Relaxed structures from a DFT study of the perfect 60° dislocation in C (Fd-3m)

They can include metastable forms and reference structures, such as a clean host or a free molecule. Learned potentials proposed many of the starting structures, and made any amorphous part.

A clean dipole's atoms and cell (C288), relaxed in r2SCAN:
288
Lattice="12.0141 -12.4424 -0.6618 14.2428 12.4424 0.4709 0 0 5.0343" pbc="T T T"
C 15.668 -0.226 -0.065
C 17.021 0.337 -0.079
C 12.975 -10.638 0.024
C 14.504 -10.131 0.043
C 10.177 -2.399 0.03
C 14.495 -2.337 0.02
C 11.554 -1.846 -0.009
C 15.922 -1.784 0.022
C 10.144 -10.098 0.059
C 10.247 -8.557 0.098
C 14.611 -8.579 0.075
C 16.131 -8.084 0.108
C 11.706 -8.046 0.081
C 11.742 -6.502 0.091
C 16.149 -6.5 0.114
C 8.883 -6.006 0.148
C 13.194 -5.981 0.081
C 8.87 -4.504 0.132
C 13.161 -4.427 0.065
C 17.614 -4.357 0.136
C 10.267 -3.946 0.081
C 14.602 -3.895 0.064
C 7.42 -2.117 0.142
C 7.449 -6.488 0.221
C 17.642 -5.969 0.154
C 19.116 -3.777 0.183
C 19.054 -2.152 0.161
C 7.204 -0.678 0.199
C 6.015 -4.041 0.327
C 20.818 -1.663 0.312
C 4.582 -4.469 0.395
C 6.039 -2.585 0.36
C 25.497 -0.258 0.431
C 21.175 -0.121 0.371
C 22.687 0.311 0.435
C 3.327 -1.863 0.523
C 22.927 1.863 0.544
C 3.567 -0.312 0.632
C 0.757 0.258 0.636
C 5.079 0.121 0.696
C 20.215 2.585 0.707
C 20.239 4.041 0.74
C 21.672 4.469 0.672
C 5.436 1.662 0.755
C 18.805 6.488 0.846
C 19.05 0.678 0.869
C 18.834 2.117 0.925
C 7.2 2.152 0.906
C 7.138 3.777 0.884
C 8.641 4.357 0.931
C 17.384 4.504 0.935
C 8.613 5.969 0.914
C 17.372 6.005 0.919
C 10.333 1.783 1.046
C 11.759 2.337 1.047
C 16.077 2.399 1.037
C 11.652 3.895 1.003
C 15.987 3.946 0.986
C 13.093 4.427 1.002
C 13.06 5.98 0.986
C 10.105 6.5 0.954
C 14.512 6.502 0.976
C 14.548 8.046 0.986
C 10.123 8.084 0.959
C 11.643 8.579 0.992
C 16.007 8.557 0.969
C 11.75 10.131 1.024
C 16.111 10.098 1.008
C 13.279 10.638 1.043
C 9.233 -0.337 1.147
C 10.586 0.226 1.132
C 14.7 1.846 1.076
C 13.516 -0.26 1.182
C 17.862 -0.11 1.21
C 14.908 0.286 1.166
C 10.809 -10.624 1.294
C 12.298 -10.112 1.295
C 12.408 -8.565 1.328
C 13.896 -8.053 1.334
C 13.927 -6.496 1.343
C 10.997 -4.449 1.34
C 15.369 -4.403 1.341
C 12.414 -3.914 1.315
C 12.311 -2.359 1.269
C 16.738 -2.278 1.322
C 9.446 -1.916 1.285
C 13.717 -1.82 1.254
C 18.219 -1.662 1.345
C 9.557 -8.032 1.378
C 9.59 -6.512 1.391
C 18.392 -6.5 1.438
C 11.023 -5.989 1.357
C 15.404 -5.977 1.358
C 8.165 -4.047 1.418
C 16.838 -3.851 1.363
C 8.128 -2.58 1.36
C 6.729 -6 1.522
C 6.735 -4.525 1.534
C 19.875 -4.315 1.475
C 21.406 -3.819 1.545
C 21.485 -2.246 1.578
C 23.084 -1.772 1.629
C 20.498 0.527 1.587
C 3.889 -3.938 1.692
C 3.957 -2.421 1.74
C 5.362 -2.009 1.703
C 23.325 -0.229 1.681
C 24.842 0.27 1.703
C 22.276 2.415 1.839
C 7.129 -0.619 1.899
C 5.66 -0.494 1.936
C 1.416 -0.271 1.886
C 2.939 0.229 1.911
C 20.849 2.001 1.873
C 22.358 3.935 1.891
C 3.172 1.771 1.962
C 4.768 2.242 2.01
C 4.848 3.817 2.041
C 6.38 4.313 2.11
C 19.523 4.515 2.055
C 19.525 5.994 2.066
C 7.863 6.499 2.146
C 8.036 1.684 2.228
C 18.162 2.495 2.24
C 9.418 3.854 2.221
C 18.109 4.009 2.181
C 10.886 4.405 2.243
C 15.255 4.45 2.244
C 10.851 5.978 2.227
C 15.23 5.989 2.227
C 12.328 6.497 2.241
C 16.661 6.515 2.192
C 16.693 8.031 2.205
C 12.358 8.053 2.25
C 8.34 0.153 2.304
C 12.536 1.82 2.332
C 16.828 1.902 2.308
C 9.518 2.286 2.261
C 13.941 2.359 2.316
C 13.838 3.914 2.269
C 13.847 8.565 2.256
C 13.958 10.112 2.29
C 15.449 10.624 2.291
C 11.347 -0.286 2.426
C 12.737 0.259 2.41
C 17.11 0.358 2.446
C 12.974 -10.637 2.541
C 14.498 -2.333 2.537
C 11.555 -1.848 2.513
C 15.932 -1.78 2.541
C 15.714 -0.225 2.463
C 10.141 -10.098 2.571
C 14.502 -10.13 2.56
C 10.246 -8.556 2.614
C 14.611 -8.578 2.592
C 16.131 -8.083 2.625
C 11.706 -8.046 2.597
C 11.742 -6.502 2.608
C 16.149 -6.499 2.63
C 13.194 -5.98 2.598
C 13.162 -4.426 2.582
C 10.268 -3.948 2.604
C 14.604 -3.893 2.58
C 10.179 -2.401 2.552
C 7.383 -2.039 2.572
C 7.447 -6.495 2.741
C 8.883 -6.011 2.674
C 17.641 -5.969 2.67
C 8.872 -4.513 2.659
C 17.613 -4.357 2.652
C 19.114 -3.777 2.697
C 19.058 -2.146 2.678
C 6.018 -4.022 2.839
C 20.784 -1.664 2.824
C 4.584 -4.46 2.91
C 6.038 -2.548 2.862
C 25.5 -0.258 2.948
C 21.074 -0.122 2.868
C 22.662 0.318 2.936
C 3.335 -1.864 3.046
C 22.919 1.864 3.055
C 3.592 -0.318 3.165
C 5.18 0.122 3.233
C 0.754 0.258 3.153
C 20.217 2.547 3.239
C 21.67 4.46 3.192
C 5.47 1.664 3.277
C 20.236 4.022 3.262
C 7.196 2.146 3.424
C 7.14 3.777 3.405
C 8.641 4.357 3.449
C 17.383 4.512 3.442
C 8.613 5.968 3.431
C 17.371 6.011 3.427
C 18.807 6.494 3.36
C 18.871 2.038 3.529
C 16.075 2.401 3.55
C 11.65 3.893 3.521
C 15.987 3.948 3.498
C 13.092 4.426 3.52
C 13.06 5.98 3.503
C 10.105 6.499 3.471
C 14.512 6.502 3.494
C 14.548 8.046 3.504
C 10.124 8.083 3.477
C 11.644 8.578 3.509
C 16.008 8.556 3.488
C 11.752 10.13 3.542
C 16.113 10.098 3.53
C 10.54 0.224 3.638
C 10.322 1.78 3.561
C 14.7 1.847 3.588
C 11.756 2.333 3.564
C 13.28 10.637 3.56
C 9.145 -0.358 3.655
C 13.518 -0.259 3.691
C 14.907 0.286 3.676
C 10.805 -10.624 3.81
C 12.296 -10.113 3.812
C 12.407 -8.565 3.845
C 12.416 -3.914 3.832
C 12.313 -2.359 3.785
C 16.736 -2.286 3.84
C 9.426 -1.902 3.794
C 13.718 -1.82 3.769
C 17.915 -0.153 3.798
C 13.896 -8.053 3.852
C 9.561 -8.031 3.896
C 9.594 -6.516 3.909
C 13.927 -6.497 3.86
C 11.024 -5.99 3.874
C 15.403 -5.978 3.875
C 10.999 -4.45 3.857
C 15.368 -4.406 3.858
C 8.146 -4.009 3.921
C 16.836 -3.854 3.881
C 8.092 -2.495 3.861
C 18.218 -1.685 3.873
C 18.392 -6.499 3.955
C 6.729 -5.994 4.035
C 6.731 -4.515 4.046
C 19.875 -4.313 3.992
C 21.406 -3.817 4.06
C 21.486 -2.242 4.091
C 23.082 -1.771 4.14
C 3.896 -3.935 4.21
C 5.406 -2.001 4.229
C 23.315 -0.229 4.19
C 24.839 0.271 4.215
C 20.594 0.493 4.166
C 19.125 0.619 4.203
C 3.978 -2.415 4.262
C 1.412 -0.27 4.398
C 2.929 0.229 4.42
C 20.893 2.009 4.398
C 22.297 2.421 4.361
C 22.366 3.938 4.41
C 5.756 -0.528 4.514
C 3.17 1.772 4.473
C 4.769 2.246 4.523
C 4.848 3.819 4.556
C 6.38 4.315 4.626
C 19.519 4.525 4.567
C 19.525 6 4.579
C 18.126 2.58 4.741
C 9.416 3.85 4.738
C 18.09 4.047 4.683
C 10.85 5.977 4.744
C 15.231 5.989 4.744
C 7.863 6.5 4.663
C 16.664 6.511 4.71
C 16.698 8.032 4.723
C 8.036 1.662 4.757
C 12.537 1.82 4.847
C 16.808 1.916 4.816
C 9.516 2.277 4.779
C 13.943 2.359 4.832
C 13.84 3.914 4.786
C 10.885 4.403 4.76
C 15.257 4.449 4.761
C 12.327 6.496 4.759
C 12.358 8.053 4.767
C 13.846 8.565 4.773
C 13.956 10.112 4.807
C 15.446 10.624 4.807
C 11.347 -0.287 4.935
C 8.392 0.11 4.892
C 12.739 0.26 4.919

A clean dipole's atoms and cell (C288), relaxed in r2SCAN:
288
Lattice="12.031 -12.34 -0.5672 14.5491 12.34 0.8699 0 0 5.0343" pbc="T T T"
C 12.142 -11.566 0.098
C 7.808 0.594 0.133
C 13.859 -9.545 0.182
C 9.52 -9.447 0.215
C 15.433 -9.076 0.235
C 10.982 -8.965 0.2
C 11.052 -7.446 0.231
C 12.527 -6.953 0.236
C 12.534 -5.423 0.246
C 9.597 -3.398 0.248
C 13.936 -3.373 0.242
C 11.01 -2.864 0.226
C 10.914 -1.318 0.19
C 15.219 -1.29 0.198
C 8.106 -0.905 0.216
C 19.606 -0.893 0.191
C 12.301 -0.784 0.174
C 16.613 -0.736 0.185
C 15.499 -7.524 0.285
C 8.167 -6.922 0.281
C 8.181 -5.418 0.288
C 9.623 -4.914 0.259
C 14 -4.92 0.262
C 6.747 -2.924 0.313
C 15.376 -2.846 0.255
C 6.747 -1.407 0.289
C 17.039 -7.044 0.388
C 17.019 -5.432 0.366
C 5.307 -4.925 0.371
C 18.521 -4.839 0.422
C 5.333 -3.425 0.382
C 18.439 -3.231 0.361
C 20 -2.543 0.401
C 2.623 -1.381 0.523
C 4.047 -0.901 0.492
C 4.216 0.549 0.611
C 1.604 1.26 0.665
C 24.973 -1.258 0.896
C 22.361 -0.547 0.949
C 23.954 1.383 1.037
C 22.53 0.903 1.068
C 8.056 4.841 1.139
C 6.577 2.545 1.159
C 19.83 2.926 1.247
C 8.138 3.233 1.199
C 21.243 3.428 1.178
C 21.27 4.927 1.19
C 9.558 5.435 1.195
C 9.537 7.046 1.172
C 18.471 0.908 1.344
C 19.83 1.41 1.271
C 11.201 2.849 1.305
C 15.567 2.866 1.335
C 12.64 3.376 1.318
C 16.979 3.4 1.313
C 12.577 4.923 1.298
C 16.954 4.916 1.301
C 14.043 5.425 1.314
C 18.396 5.42 1.272
C 18.41 6.924 1.279
C 14.05 6.956 1.325
C 15.525 7.448 1.329
C 11.077 7.526 1.275
C 11.144 9.078 1.325
C 17.057 9.449 1.345
C 11.5 -11.03 1.381
C 11.667 -9.494 1.44
C 13.054 -1.302 1.446
C 10.175 -0.814 1.44
C 14.452 -0.774 1.438
C 18.769 -0.591 1.427
C 9.964 0.739 1.376
C 14.276 0.787 1.387
C 6.97 0.895 1.369
C 11.358 1.293 1.362
C 15.663 1.32 1.37
C 15.595 8.967 1.36
C 12.718 9.547 1.378
C 13.17 -9.009 1.451
C 8.826 -8.939 1.498
C 13.251 -7.476 1.492
C 8.876 -7.428 1.522
C 14.76 -6.992 1.529
C 10.336 -6.935 1.502
C 10.347 -5.418 1.51
C 14.756 -5.44 1.537
C 11.796 -4.909 1.502
C 11.75 -3.375 1.489
C 16.163 -3.356 1.546
C 8.875 -2.901 1.51
C 13.176 -2.856 1.486
C 8.816 -1.381 1.476
C 17.398 -1.23 1.468
C 14.435 11.568 1.463
C 6.021 -5.42 1.608
C 7.462 -4.921 1.562
C 16.242 -4.922 1.584
C 7.459 -3.416 1.556
C 17.619 -2.769 1.565
C 6.119 -0.859 1.561
C 19.291 -5.351 1.734
C 4.651 -2.911 1.67
C 4.721 -1.385 1.698
C 20.803 -4.754 1.807
C 20.802 -3.087 1.775
C 1.993 -0.83 1.815
C 2.221 0.709 1.896
C 3.825 1.182 1.907
C 22.476 -2.695 2.01
C 4.101 2.697 2.067
C 22.752 -1.18 2.17
C 24.356 -0.707 2.182
C 24.584 0.832 2.263
C 5.775 3.09 2.302
C 5.773 4.756 2.27
C 7.286 5.353 2.344
C 21.856 1.387 2.379
C 21.926 2.913 2.407
C 20.457 0.861 2.516
C 8.958 2.771 2.512
C 10.414 3.358 2.532
C 19.117 3.418 2.521
C 10.335 4.924 2.493
C 19.115 4.923 2.515
C 11.821 5.442 2.54
C 20.556 5.423 2.47
C 11.817 6.994 2.548
C 12.142 -11.566 2.615
C 12.125 0.777 2.64
C 16.402 0.816 2.638
C 9.179 1.232 2.609
C 13.523 1.304 2.631
C 17.761 1.383 2.601
C 13.401 2.858 2.592
C 17.702 2.904 2.567
C 14.827 3.377 2.588
C 14.781 4.912 2.575
C 16.229 5.421 2.567
C 16.241 6.937 2.576
C 17.701 7.43 2.556
C 13.326 7.478 2.586
C 17.751 8.941 2.579
C 13.407 9.011 2.627
C 14.91 9.496 2.637
C 13.859 -9.545 2.699
C 9.52 -9.447 2.732
C 10.982 -8.965 2.717
C 11.052 -7.446 2.749
C 11.01 -2.864 2.743
C 10.914 -1.318 2.708
C 15.219 -1.29 2.715
C 8.106 -0.905 2.733
C 19.606 -0.893 2.708
C 12.301 -0.784 2.691
C 16.613 -0.736 2.702
C 7.808 0.594 2.65
C 15.076 11.032 2.696
C 15.433 -9.076 2.752
C 15.499 -7.524 2.802
C 12.527 -6.953 2.753
C 8.167 -6.922 2.798
C 8.181 -5.418 2.806
C 12.534 -5.423 2.763
C 9.623 -4.914 2.776
C 14 -4.92 2.779
C 9.597 -3.398 2.765
C 13.936 -3.373 2.76
C 6.747 -2.924 2.83
C 15.376 -2.846 2.772
C 6.747 -1.407 2.806
C 17.039 -7.044 2.905
C 17.019 -5.432 2.883
C 5.307 -4.925 2.888
C 18.521 -4.839 2.939
C 5.333 -3.425 2.899
C 18.439 -3.231 2.878
C 20 -2.543 2.918
C 2.623 -1.381 3.04
C 4.047 -0.901 3.009
C 4.216 0.549 3.128
C 1.604 1.26 3.182
C 24.973 -1.258 3.413
C 22.361 -0.547 3.466
C 22.53 0.903 3.585
C 23.954 1.383 3.554
C 6.577 2.545 3.676
C 8.138 3.233 3.717
C 21.243 3.428 3.695
C 8.056 4.841 3.656
C 21.27 4.927 3.707
C 9.558 5.435 3.712
C 9.537 7.046 3.689
C 19.83 1.41 3.788
C 11.201 2.849 3.822
C 19.83 2.926 3.764
C 12.64 3.376 3.835
C 16.979 3.4 3.83
C 12.577 4.923 3.815
C 16.954 4.916 3.818
C 14.043 5.425 3.831
C 18.396 5.42 3.789
C 18.41 6.924 3.796
C 14.05 6.956 3.842
C 15.525 7.448 3.846
C 11.077 7.526 3.793
C 11.144 9.078 3.842
C 11.5 -11.03 3.898
C 18.769 -0.591 3.944
C 9.964 0.739 3.893
C 14.276 0.787 3.904
C 6.97 0.895 3.887
C 18.471 0.908 3.861
C 11.358 1.292 3.879
C 15.663 1.32 3.887
C 15.567 2.866 3.852
C 15.595 8.967 3.877
C 17.057 9.449 3.863
C 12.718 9.547 3.896
C 11.667 -9.494 3.957
C 13.17 -9.009 3.968
C 8.826 -8.939 4.016
C 13.251 -7.476 4.009
C 8.876 -7.428 4.039
C 14.76 -6.992 4.046
C 10.336 -6.935 4.019
C 10.347 -5.418 4.028
C 11.796 -4.909 4.02
C 11.75 -3.375 4.006
C 8.875 -2.901 4.027
C 13.176 -2.856 4.003
C 8.816 -1.381 3.993
C 13.054 -1.302 3.963
C 17.398 -1.23 3.985
C 10.175 -0.814 3.957
C 14.452 -0.774 3.955
C 14.435 11.568 3.98
C 6.021 -5.42 4.125
C 14.756 -5.44 4.054
C 7.462 -4.921 4.079
C 16.242 -4.922 4.101
C 7.459 -3.416 4.074
C 16.163 -3.356 4.063
C 17.619 -2.769 4.082
C 6.119 -0.859 4.078
C 4.651 -2.911 4.188
C 4.721 -1.385 4.215
C 19.291 -5.351 4.251
C 20.803 -4.754 4.324
C 20.802 -3.087 4.292
C 1.993 -0.83 4.332
C 2.221 0.709 4.413
C 3.825 1.182 4.425
C 22.476 -2.695 4.528
C 4.101 2.697 4.584
C 22.752 -1.18 4.687
C 24.356 -0.707 4.699
C 24.584 0.832 4.78
C 5.775 3.09 4.819
C 5.773 4.756 4.787
C 21.856 1.387 4.896
C 21.926 2.913 4.924
C 7.286 5.353 4.861
C 20.457 0.861 5.033
C 8.958 2.771 5.029
C 10.414 3.358 5.049
C 19.117 3.418 5.038
C 10.335 4.924 5.01
C 19.115 4.923 5.032
C 20.556 5.423 4.987
C 9.179 1.232 5.126
C 13.523 1.304 5.148
C 17.761 1.383 5.118
C 13.401 2.858 5.109
C 17.702 2.904 5.084
C 14.827 3.377 5.105
C 14.781 4.912 5.092
C 11.821 5.442 5.058
C 16.229 5.421 5.084
C 16.241 6.937 5.093
C 11.817 6.994 5.065
C 17.701 7.43 5.073
C 13.326 7.478 5.103
C 17.751 8.941 5.096
C 13.407 9.011 5.144
C 12.125 0.777 5.157
C 16.402 0.816 5.155
C 14.91 9.496 5.154
C 15.076 11.032 5.213

A clean dipole's atoms and cell (C288), relaxed in r2SCAN:
288
Lattice="11.9349 -12.434 -0.6352 14.3858 12.434 0.251 0 0 5.0343" pbc="T T T"
C 11.22 -1.306 -0.157
C 12.64 -0.777 -0.155
C 15.557 -1.302 -0.055
C 16.971 0.795 -0.056
C 12.562 -11.67 0.003
C 14.287 -9.634 0.036
C 12.943 -7.018 0.046
C 12.942 -5.466 0.031
C 14.403 -4.955 0.025
C 9.98 -3.392 0.01
C 14.327 -3.396 -0.013
C 11.382 -2.865 -0.041
C 15.769 -2.858 -0.003
C 16.924 -0.778 -0.013
C 9.914 -9.568 0.067
C 11.39 -9.066 0.05
C 15.919 -7.579 0.064
C 11.469 -7.522 0.062
C 17.443 -7.055 0.097
C 8.612 -7.006 0.142
C 17.422 -5.435 0.08
C 10.04 -4.946 0.066
C 18.93 -4.844 0.113
C 18.891 -3.21 0.099
C 18.57 0.703 0.118
C 8.628 -5.493 0.151
C 7.195 -3.135 0.222
C 20.558 -2.692 0.166
C 20.838 -1.118 0.196
C 22.399 -0.7 0.226
C 5.773 -5.007 0.319
C 22.664 0.85 0.273
C 24.142 1.322 0.276
C 19.909 1.532 0.277
C 5.812 -3.52 0.36
C 20.045 3.005 0.44
C 21.494 3.443 0.404
C 21.555 4.946 0.447
C 3.018 -2.919 0.5
C 3.155 -1.409 0.578
C 4.588 -1.012 0.603
C 2.146 1.253 0.646
C 18.706 5.499 0.596
C 18.723 6.984 0.63
C 4.913 0.473 0.672
C 3.932 3.27 0.693
C 17.307 3.477 0.689
C 17.278 5.014 0.68
C 6.389 0.193 0.752
C 7.473 1.221 0.835
C 7.12 2.743 0.8
C 8.621 3.361 0.836
C 8.544 4.935 0.808
C 12.993 4.95 0.841
C 10.031 5.479 0.826
C 14.429 5.465 0.807
C 14.436 7.008 0.793
C 10.019 7.054 0.812
C 15.881 7.522 0.751
C 11.526 7.55 0.82
C 15.955 9.044 0.777
C 11.602 9.101 0.827
C 13.118 9.6 0.826
C 11.636 2.875 0.905
C 15.956 2.894 0.866
C 13.062 3.393 0.89
C 13.291 11.146 0.854
C 14.786 11.649 0.853
C 8.997 -1.334 1.031
C 10.443 -0.782 1.045
C 10.383 0.783 0.965
C 11.792 1.308 0.978
C 13.403 -1.301 1.147
C 14.751 0.789 1.08
C 16.198 1.341 1.094
C 12.133 -3.386 1.235
C 13.559 -2.868 1.22
C 14.812 -0.776 1.16
C 11.903 -11.139 1.27
C 12.077 -9.593 1.298
C 13.592 -9.095 1.297
C 9.24 -9.037 1.348
C 13.669 -7.543 1.305
C 10.759 -7.001 1.331
C 15.176 -7.047 1.313
C 10.766 -5.458 1.318
C 15.164 -5.472 1.299
C 12.202 -4.943 1.284
C 16.651 -4.928 1.317
C 16.574 -3.355 1.288
C 9.239 -2.887 1.259
C 18.075 -2.736 1.324
C 17.722 -1.214 1.29
C 9.314 -7.515 1.374
C 19.687 -5.372 1.393
C 7.917 -5.007 1.444
C 7.888 -3.471 1.436
C 21.263 -3.263 1.432
C 18.806 -0.186 1.373
C 6.489 -5.492 1.529
C 22.842 -2.793 1.453
C 23.049 -1.247 1.479
C 24.568 -0.757 1.487
C 20.282 -0.466 1.453
C 24.795 0.791 1.522
C 20.607 1.019 1.522
C 22.039 1.416 1.547
C 22.177 2.926 1.624
C 3.701 -3.437 1.721
C 5.15 -2.998 1.685
C 20.858 5.457 1.746
C 5.286 -1.525 1.848
C 19.383 3.527 1.765
C 19.422 5.014 1.806
C 2.531 -0.843 1.852
C 2.796 0.707 1.899
C 4.357 1.124 1.929
C 18 3.141 1.903
C 18.025 7.495 1.929
C 6.625 -0.696 2.006
C 4.637 2.698 1.958
C 6.304 3.217 2.026
C 6.265 4.851 2.012
C 7.773 5.442 2.044
C 16.567 5.5 1.974
C 16.583 7.013 1.983
C 8.271 0.784 2.138
C 9.426 2.865 2.127
C 10.868 3.403 2.138
C 15.215 3.399 2.115
C 10.792 4.962 2.099
C 15.154 4.953 2.058
C 12.253 5.473 2.094
C 12.252 7.025 2.078
C 13.726 7.529 2.063
C 9.276 7.586 2.061
C 13.805 9.073 2.074
C 15.281 9.575 2.057
C 15.439 11.118 2.1
C 8.224 -0.788 2.18
C 9.637 1.309 2.18
C 13.813 2.872 2.166
C 12.555 0.784 2.28
C 13.975 1.313 2.282
C 11.22 -1.306 2.36
C 12.64 -0.777 2.362
C 12.562 -11.67 2.52
C 12.942 -5.466 2.548
C 14.403 -4.955 2.543
C 9.98 -3.392 2.527
C 14.327 -3.396 2.504
C 11.382 -2.865 2.476
C 15.769 -2.858 2.514
C 15.557 -1.302 2.462
C 16.924 -0.778 2.504
C 16.971 0.795 2.462
C 9.914 -9.568 2.585
C 14.287 -9.634 2.553
C 11.39 -9.066 2.568
C 15.919 -7.579 2.581
C 11.469 -7.522 2.579
C 17.443 -7.055 2.614
C 12.943 -7.018 2.564
C 17.422 -5.435 2.598
C 10.04 -4.946 2.584
C 18.93 -4.844 2.63
C 18.891 -3.21 2.616
C 18.57 0.703 2.636
C 8.612 -7.006 2.659
C 8.628 -5.493 2.668
C 7.195 -3.135 2.739
C 20.558 -2.692 2.684
C 20.838 -1.117 2.713
C 22.399 -0.7 2.743
C 5.773 -5.007 2.836
C 22.664 0.85 2.79
C 24.142 1.322 2.793
C 19.909 1.532 2.794
C 5.812 -3.52 2.877
C 21.494 3.443 2.921
C 3.018 -2.919 3.017
C 20.045 3.005 2.957
C 21.555 4.946 2.964
C 3.155 -1.409 3.095
C 4.588 -1.012 3.12
C 18.706 5.499 3.113
C 18.723 6.984 3.147
C 4.913 0.473 3.189
C 2.146 1.253 3.163
C 3.932 3.27 3.21
C 17.307 3.477 3.206
C 17.278 5.014 3.198
C 6.389 0.193 3.269
C 7.12 2.743 3.318
C 8.544 4.935 3.325
C 10.031 5.479 3.343
C 14.429 5.465 3.324
C 14.436 7.008 3.31
C 10.019 7.054 3.329
C 15.881 7.522 3.268
C 11.526 7.55 3.337
C 15.955 9.044 3.294
C 11.602 9.101 3.345
C 13.118 9.6 3.344
C 7.473 1.221 3.352
C 11.636 2.875 3.422
C 15.956 2.894 3.383
C 8.621 3.361 3.354
C 13.062 3.393 3.407
C 12.993 4.95 3.358
C 13.291 11.146 3.372
C 14.786 11.649 3.371
C 8.997 -1.334 3.548
C 10.383 0.783 3.482
C 11.792 1.308 3.495
C 10.443 -0.782 3.562
C 14.751 0.789 3.597
C 16.198 1.341 3.611
C 13.559 -2.868 3.737
C 13.403 -1.301 3.664
C 14.812 -0.776 3.677
C 11.903 -11.139 3.788
C 12.077 -9.593 3.815
C 13.592 -9.095 3.815
C 13.669 -7.543 3.822
C 10.759 -7.001 3.849
C 15.176 -7.047 3.83
C 10.766 -5.458 3.835
C 15.164 -5.472 3.816
C 12.202 -4.943 3.801
C 16.651 -4.928 3.834
C 12.133 -3.386 3.752
C 16.574 -3.355 3.806
C 9.239 -2.887 3.776
C 18.075 -2.736 3.842
C 17.722 -1.214 3.807
C 9.24 -9.037 3.865
C 9.314 -7.515 3.891
C 19.687 -5.372 3.91
C 21.263 -3.263 3.949
C 18.806 -0.186 3.89
C 6.489 -5.492 4.046
C 7.917 -5.007 3.962
C 7.888 -3.471 3.953
C 22.842 -2.793 3.971
C 23.049 -1.247 3.996
C 24.568 -0.757 4.004
C 20.282 -0.466 3.97
C 24.795 0.791 4.04
C 20.607 1.019 4.039
C 22.039 1.416 4.064
C 22.177 2.926 4.142
C 3.701 -3.437 4.238
C 5.15 -2.998 4.202
C 19.383 3.527 4.282
C 19.422 5.014 4.323
C 20.858 5.457 4.263
C 5.286 -1.525 4.365
C 2.531 -0.843 4.369
C 2.796 0.707 4.416
C 4.357 1.124 4.446
C 18 3.142 4.42
C 18.025 7.495 4.446
C 6.625 -0.696 4.523
C 4.637 2.698 4.475
C 6.304 3.217 4.543
C 6.265 4.851 4.529
C 16.567 5.5 4.491
C 16.583 7.013 4.5
C 9.426 2.865 4.645
C 15.215 3.399 4.632
C 10.792 4.962 4.617
C 15.154 4.953 4.576
C 7.773 5.442 4.562
C 12.253 5.473 4.611
C 12.252 7.025 4.596
C 13.726 7.529 4.58
C 9.276 7.586 4.578
C 13.805 9.073 4.592
C 15.281 9.575 4.575
C 15.439 11.118 4.617
C 8.224 -0.788 4.698
C 8.271 0.784 4.655
C 9.637 1.309 4.697
C 13.813 2.872 4.683
C 10.868 3.403 4.655
C 12.555 0.784 4.797
C 13.975 1.313 4.799
